Relaxed structures: Pm-3m KTaO3(110) on F-43m YPtSb(110)

4 cells of KTaO3(110) on 3 of YPtSb(110), with [001] along [1-1-2]; the film is strained by +1.0% and +1.0% in the plane and −0.5% along its normal. The learned potential PET-MAD placed the film on the substrate, for up to three pairs of terminations. DFT then relaxed up to 6 Å on each side of the interface, with the rest of the substrate held and the rest of the film rigid, and the same atoms of each slab alone.

The interface (28 K, 84 O, 30 Pt, 30 Sb, 28 Ta and 30 Y atoms), relaxed in r2SCAN+rVV10:
230
Lattice="4.6425 6.5655 0 -9.285 6.5655 0 0 0 56" pbc="T T F"
Sb -6.965 6.561 6.879
Sb -2.322 6.561 6.879
Sb 2.32 6.561 6.879
Y -2.319 3.272 6.98
Y -6.962 9.838 6.98
Y -2.319 9.838 6.98
Pt -4.64 4.957 7.174
Pt 0.002 4.957 7.174
Pt -4.64 11.523 7.174
Y 0 0.022 9.303
Pt -2.324 1.679 9.283
Sb -0.001 3.266 9.309
Y -4.642 6.588 9.303
Y 0 6.588 9.303
Pt -6.966 8.244 9.283
Pt -2.324 8.244 9.283
Sb -4.643 9.832 9.309
Sb -0.001 9.832 9.309
Y -2.321 3.283 11.621
Y 2.321 3.283 11.621
Pt -4.643 4.924 11.621
Pt 0 4.924 11.621
Sb -6.964 6.566 11.621
Sb -2.321 6.566 11.621
Sb 2.321 6.565 11.621
Y -2.321 9.848 11.621
Pt -4.643 11.49 11.621
Y 0 0 13.942
Pt -2.321 1.641 13.942
Sb -4.643 3.283 13.942
Sb 0 3.283 13.942
Y -4.643 6.566 13.942
Y 0 6.566 13.942
Pt -6.964 8.207 13.942
Pt -2.321 8.207 13.942
Sb -4.643 9.848 13.942
Y -2.321 3.283 16.264
Y 2.321 3.283 16.264
Pt -4.643 4.924 16.264
Pt 0 4.924 16.264
Sb -6.964 6.566 16.264
Sb -2.321 6.566 16.264
Sb 2.321 6.565 16.264
Y -2.321 9.848 16.264
Pt -4.643 11.49 16.264
Y 0 0 18.585
Pt -2.321 1.641 18.585
Sb -4.643 3.283 18.585
Sb 0 3.283 18.585
Y -4.643 6.566 18.585
Y 0 6.566 18.585
Pt -6.964 8.207 18.585
Pt -2.321 8.207 18.585
Sb -4.643 9.848 18.585
Y -2.321 3.283 20.906
Y 2.321 3.283 20.906
Pt -4.643 4.924 20.906
Pt 0 4.924 20.906
Sb -6.964 6.566 20.906
Sb -2.321 6.566 20.906
Sb 2.321 6.565 20.906
Y -2.321 9.848 20.906
Pt -4.643 11.49 20.906
Y 0 0 23.227
Pt -2.321 1.641 23.227
Sb -4.643 3.283 23.227
Sb 0 3.283 23.227
Y -4.643 6.566 23.227
Y 0 6.566 23.227
Pt -6.964 8.207 23.227
Pt -2.321 8.207 23.227
Sb -4.643 9.848 23.227
Y -2.323 3.329 25.481
Pt 0.044 4.91 25.508
Pt -4.661 4.995 25.523
Sb -2.317 6.535 25.527
Sb 2.328 6.528 25.541
Y -2.339 9.924 25.487
Sb -6.976 6.618 25.606
Pt -4.669 11.546 25.58
Y -6.944 9.806 25.696
Pt -2.318 1.738 27.553
Pt -2.296 8.252 27.579
Y 0.013 6.591 27.823
Sb -0.039 9.792 27.782
Sb -0.107 3.33 27.99
Y -4.59 6.536 27.962
Y 4.575 6.531 28.006
Sb -4.477 9.88 27.967
Pt -7.186 8.35 28.199
O -3.398 5.604 29.554
O -5.918 7.175 29.626
O 3.374 5.724 29.65
O 0.856 7.188 29.713
K -6.029 4.739 30.776
K -1.375 1.542 30.896
K 1.03 4.795 30.917
O -8.292 6.429 30.856
K -3.631 8.116 30.921
O -3.605 3.174 31.029
Ta -7.084 7.966 30.966
O -6.011 9.737 31.041
Ta -5.006 11.379 30.988
Ta -2.587 4.92 31.065
O -1.321 6.478 31.055
Ta -0.02 8.04 31.107
O 0.945 2.319 32.241
O -1.242 3.969 32.266
O -5.957 7.234 32.338
O -1.392 8.96 32.254
O -3.598 10.558 32.253
O -3.67 5.634 32.384
O 3.328 5.64 32.411
O 1.012 7.31 32.46
Ta -0.188 3.135 33.715
K -8.3 6.445 33.746
O -3.675 8.092 33.742
Ta -2.496 9.774 33.71
O -1.324 1.524 33.768
K -3.65 3.189 33.813
O -5.972 4.82 33.758
O 1.024 4.815 33.755
Ta -4.829 6.485 33.83
K -1.333 6.456 33.807
K -5.984 9.716 33.773
Ta 2.151 6.412 33.865
O 1.018 2.339 35.117
O -1.336 4.002 35.119
O -1.316 8.903 35.115
O -3.675 10.569 35.116
O -3.66 5.641 35.16
O 3.316 5.641 35.187
O -5.975 7.272 35.162
O 1.009 7.26 35.191
K -1.332 1.53 36.57
O -3.653 3.172 36.57
K -5.974 4.813 36.57
Ta -2.493 4.814 36.57
K 0.989 4.813 36.57
O -8.296 6.455 36.57
O -1.332 6.455 36.57
Ta -7.135 8.097 36.57
K -3.653 8.095 36.57
Ta -0.171 8.097 36.57
O -5.974 9.738 36.57
Ta -4.814 11.38 36.57
O 0.989 2.35 37.973
O -1.332 3.991 37.969
O -3.653 5.632 37.973
O 3.311 5.632 37.973
O -5.974 7.274 37.969
O 0.99 7.274 37.969
O -1.332 8.915 37.973
O -3.653 10.556 37.969
O -1.332 1.531 39.371
K -3.653 3.171 39.371
Ta -0.171 3.173 39.371
O -5.974 4.814 39.371
O 0.99 4.814 39.371
K -8.296 6.454 39.371
Ta -4.814 6.455 39.371
K -1.332 6.454 39.371
Ta 2.15 6.455 39.371
O -3.653 8.097 39.371
K -5.974 9.737 39.371
Ta -2.493 9.738 39.371
O 0.99 2.35 40.769
O -1.332 3.991 40.774
O -3.653 5.632 40.769
O 3.311 5.632 40.769
O -5.974 7.274 40.774
O 0.989 7.274 40.774
O -1.332 8.915 40.769
O -3.653 10.557 40.774
K -1.332 1.53 42.171
O -3.653 3.172 42.171
K -5.974 4.813 42.171
Ta -2.493 4.814 42.172
K 0.989 4.813 42.171
O -8.296 6.455 42.171
O -1.332 6.455 42.171
Ta -7.135 8.097 42.172
K -3.653 8.095 42.171
Ta -0.171 8.097 42.172
O -5.974 9.738 42.171
Ta -4.814 11.38 42.172
O 0.989 2.35 43.575
O -1.332 3.991 43.57
O -3.653 5.632 43.575
O 3.311 5.632 43.575
O -5.974 7.274 43.57
O 0.99 7.274 43.57
O -1.332 8.915 43.575
O -3.653 10.556 43.57
O -1.344 1.526 44.945
K -3.638 3.187 44.921
O -5.987 4.809 44.945
O 0.977 4.809 44.945
K -8.28 6.47 44.921
K -1.316 6.47 44.921
O -3.665 8.092 44.945
K -5.959 9.752 44.921
Ta -0.086 3.215 44.979
Ta -4.728 6.497 44.979
Ta 2.236 6.497 44.979
Ta -2.407 9.78 44.979
O -1.443 4.067 46.251
O -6.085 7.35 46.251
O 0.878 7.35 46.251
O -3.764 10.633 46.251
O 0.749 2.501 46.547
O -3.893 5.784 46.547
O 3.071 5.784 46.547
O -1.572 9.067 46.547
Ta -2.415 4.782 47.641
Ta -7.058 8.064 47.641
Ta -0.094 8.064 47.641
Ta -4.736 11.347 47.641
O -3.84 3.295 47.707
O -8.483 6.577 47.707
O -1.519 6.577 47.707
O -6.161 9.86 47.707
K -1.407 1.593 48.303
K -6.049 4.875 48.303
K 0.914 4.875 48.303
K -3.728 8.158 48.303
O -1.566 4.147 49.082
O -6.208 7.429 49.082
O 0.756 7.429 49.082
O -3.887 10.712 49.082

The strained slab of Pm-3m KTaO3(110) alone (28 K, 84 O and 28 Ta atoms), relaxed in r2SCAN+rVV10:
140
Lattice="4.6425 6.5655 0 -9.285 6.5655 0 0 0 33.6" pbc="T T F"
O -1.621 4.192 7.099
O -6.266 7.476 7.099
O 0.7 7.475 7.099
O -3.945 10.759 7.098
K -1.462 1.623 7.871
K -6.106 4.907 7.876
K 0.859 4.907 7.871
K -3.784 8.19 7.873
O -3.881 3.329 8.492
Ta -2.47 4.793 8.55
O -8.524 6.611 8.493
O -1.56 6.611 8.492
Ta -0.149 8.076 8.55
O -6.203 9.894 8.494
Ta -7.114 8.076 8.551
Ta -4.793 11.359 8.551
O 0.69 2.557 9.587
O -3.952 5.839 9.588
O 3.011 5.84 9.587
O -1.631 9.122 9.588
O -1.49 4.098 9.945
O -6.132 7.381 9.945
O 0.831 7.381 9.945
O -3.811 10.664 9.945
O -1.372 1.549 11.225
Ta -0.127 3.215 11.187
O -6.014 4.832 11.225
O 0.949 4.832 11.225
Ta -4.769 6.498 11.187
Ta 2.194 6.498 11.187
O -3.693 8.115 11.225
Ta -2.448 9.781 11.187
K -3.667 3.198 11.259
K -8.309 6.481 11.259
K -1.345 6.48 11.258
K -5.988 9.763 11.259
O 0.992 2.349 12.541
O -3.651 5.632 12.541
O 3.313 5.632 12.541
O -1.33 8.915 12.541
O -1.356 4.008 12.621
O -5.998 7.29 12.621
O 0.966 7.291 12.621
O -3.677 10.573 12.621
K -1.331 1.533 13.996
O -3.652 3.175 13.996
K -5.974 4.816 13.996
Ta -2.492 4.817 13.996
K 0.99 4.816 13.996
O -8.295 6.458 13.996
O -1.331 6.458 13.996
Ta -7.135 8.1 13.996
K -3.652 8.098 13.996
Ta -0.171 8.1 13.996
O -5.973 9.741 13.996
Ta -4.813 11.383 13.996
O 0.99 2.353 15.399
O -1.331 3.994 15.395
O -3.652 5.635 15.399
O 3.311 5.635 15.399
O -5.973 7.277 15.395
O 0.991 7.277 15.395
O -1.331 8.918 15.399
O -3.652 10.559 15.395
O -1.331 1.534 16.797
K -3.652 3.174 16.797
Ta -0.171 3.176 16.797
O -5.973 4.817 16.797
O 0.99 4.817 16.797
K -8.295 6.457 16.797
Ta -4.813 6.458 16.797
K -1.331 6.457 16.797
Ta 2.151 6.458 16.797
O -3.652 8.1 16.797
K -5.974 9.74 16.797
Ta -2.492 9.741 16.797
O 0.99 2.353 18.195
O -1.331 3.994 18.2
O -3.652 5.635 18.195
O 3.312 5.635 18.195
O -5.974 7.277 18.2
O 0.99 7.277 18.2
O -1.331 8.918 18.195
O -3.652 10.559 18.2
K -1.331 1.533 19.597
O -3.652 3.175 19.597
K -5.974 4.816 19.597
Ta -2.492 4.817 19.598
K 0.99 4.816 19.597
O -8.295 6.458 19.597
O -1.331 6.458 19.597
Ta -7.135 8.1 19.598
K -3.652 8.098 19.597
Ta -0.171 8.1 19.598
O -5.973 9.741 19.597
Ta -4.813 11.383 19.598
O 0.99 2.353 21
O -1.331 3.994 20.996
O -3.652 5.635 21
O 3.311 5.635 21
O -5.973 7.277 20.996
O 0.991 7.277 20.996
O -1.331 8.918 21
O -3.652 10.559 20.996
K -3.637 3.19 22.347
K -8.279 6.473 22.347
K -1.315 6.473 22.347
K -5.958 9.755 22.347
O -1.343 1.529 22.371
Ta -0.085 3.218 22.404
O -5.986 4.812 22.371
O 0.978 4.812 22.371
Ta -4.728 6.5 22.404
Ta 2.236 6.5 22.404
O -3.664 8.095 22.371
Ta -2.406 9.783 22.404
O -1.442 4.07 23.676
O -6.085 7.353 23.676
O 0.879 7.353 23.676
O -3.763 10.636 23.676
O 0.75 2.504 23.972
O -3.892 5.787 23.972
O 3.072 5.787 23.972
O -1.571 9.069 23.972
O -3.839 3.298 25.132
Ta -2.414 4.784 25.067
O -8.482 6.58 25.132
O -1.518 6.58 25.132
Ta -7.057 8.067 25.067
Ta -0.093 8.067 25.067
O -6.161 9.863 25.132
Ta -4.736 11.35 25.067
K -1.406 1.595 25.729
K -6.048 4.878 25.729
K 0.915 4.878 25.729
K -3.727 8.161 25.729
O -1.565 4.15 26.508
O -6.207 7.432 26.508
O 0.756 7.432 26.508
O -3.886 10.715 26.508
